Relaxed structures: MnGeTe3

Sheets with different numbers of (0001) layers were taken from layered MnGeTe3, stacked as in the bulk. Indices refer to the conventional cell of the ordered crystal (R-3). Each sheet stands free in vacuum, and its atoms and in-plane lattice relaxed.

MnGeTe3 (R-3), spin-polarized, relaxed in rVV10:
{"group": "R-3", "cell": {"a": 6.996, "c": 20.152}, "sites": [["Ge", "6c", 0, 0, 0.4385], ["Mn", "6c", 0, 0, 0.165], ["Te", "18f", 0.004, 0.6257, 0.4136]]}

A sheet of MnGeTe3 (R-3), 1 layer, spin-polarized, relaxed in r2SCAN+rVV10:
10
Lattice="6.8757 0 0 -3.4379 5.9546 0 0 0 16.4838" pbc="T T F"
Te 2.184 0.186 6.441
Te 5.622 1.799 6.441
Te 2.507 3.97 6.441
Ge 0 3.97 7.038
Mn 0 0 8.242
Mn 3.438 1.985 8.242
Ge 0 3.97 9.446
Te 4.691 0.186 10.042
Te 1.253 1.799 10.042
Te 4.369 3.97 10.042

A sheet of MnGeTe3 (R-3), 1 layer, spin-polarized, relaxed in rVV10:
10
Lattice="6.9369 0 0 -3.4685 6.0076 0 0 0 16.4838" pbc="T T F"
Te 2.154 0.273 6.495
Te 5.623 1.729 6.495
Te 2.628 4.005 6.495
Ge 0 4.005 6.995
Mn 0 0 8.242
Mn 3.468 2.003 8.242
Ge 0 4.005 9.489
Te 4.782 0.273 9.988
Te 1.314 1.729 9.988
Te 4.309 4.005 9.988

A sheet of MnGeTe3 (R-3), 2 layers, spin-polarized, relaxed in r2SCAN+rVV10:
20
Lattice="6.8971 0 0 -3.4486 5.9731 0 0 0 23.1999" pbc="T T F"
Te 2.188 0.181 6.369
Te 5.646 1.804 6.369
Te 2.511 3.988 6.369
Ge 0 3.982 6.973
Mn 0 0 8.136
Mn 3.449 1.991 8.163
Ge 0 3.982 9.374
Te 4.73 0.175 9.957
Te 1.235 1.789 9.957
Te 4.381 4.009 9.957
Te -1.235 2.193 13.243
Te 2.167 3.807 13.243
Te -0.932 5.946 13.243
Ge 0 0 13.825
Mn 3.449 1.991 15.037
Mn 0 3.982 15.064
Ge 0 0 16.227
Te 1.251 2.178 16.831
Te -2.188 3.801 16.831
Te 0.937 5.967 16.831

A sheet of MnGeTe3 (R-3), 2 layers, spin-polarized, relaxed in rVV10 (doubtful: this method may have relaxed the cell to another structure than the given one):
20
Lattice="7.0052 0 0 -3.5026 6.0667 0 0 0 23.1999" pbc="T T F"
Ge 0 4.044 6.317
Te 2.074 0.452 6.742
Te 5.577 1.571 6.742
Te 2.857 4.044 6.742
Mn 0 0 8.433
Mn 3.503 2.022 8.448
Ge 0 4.044 8.92
Te 4.75 0.107 10.016
Te 1.22 1.9 10.016
Te 4.538 4.06 10.016
Te -1.22 2.145 13.183
Te 2.255 3.937 13.183
Te -1.035 6.051 13.183
Ge 0 0 14.28
Mn 3.503 2.022 14.751
Mn 0 4.044 14.767
Te 4.148 0 16.458
Te 1.429 2.474 16.458
Te -2.074 3.592 16.458
Ge 0 0 16.883
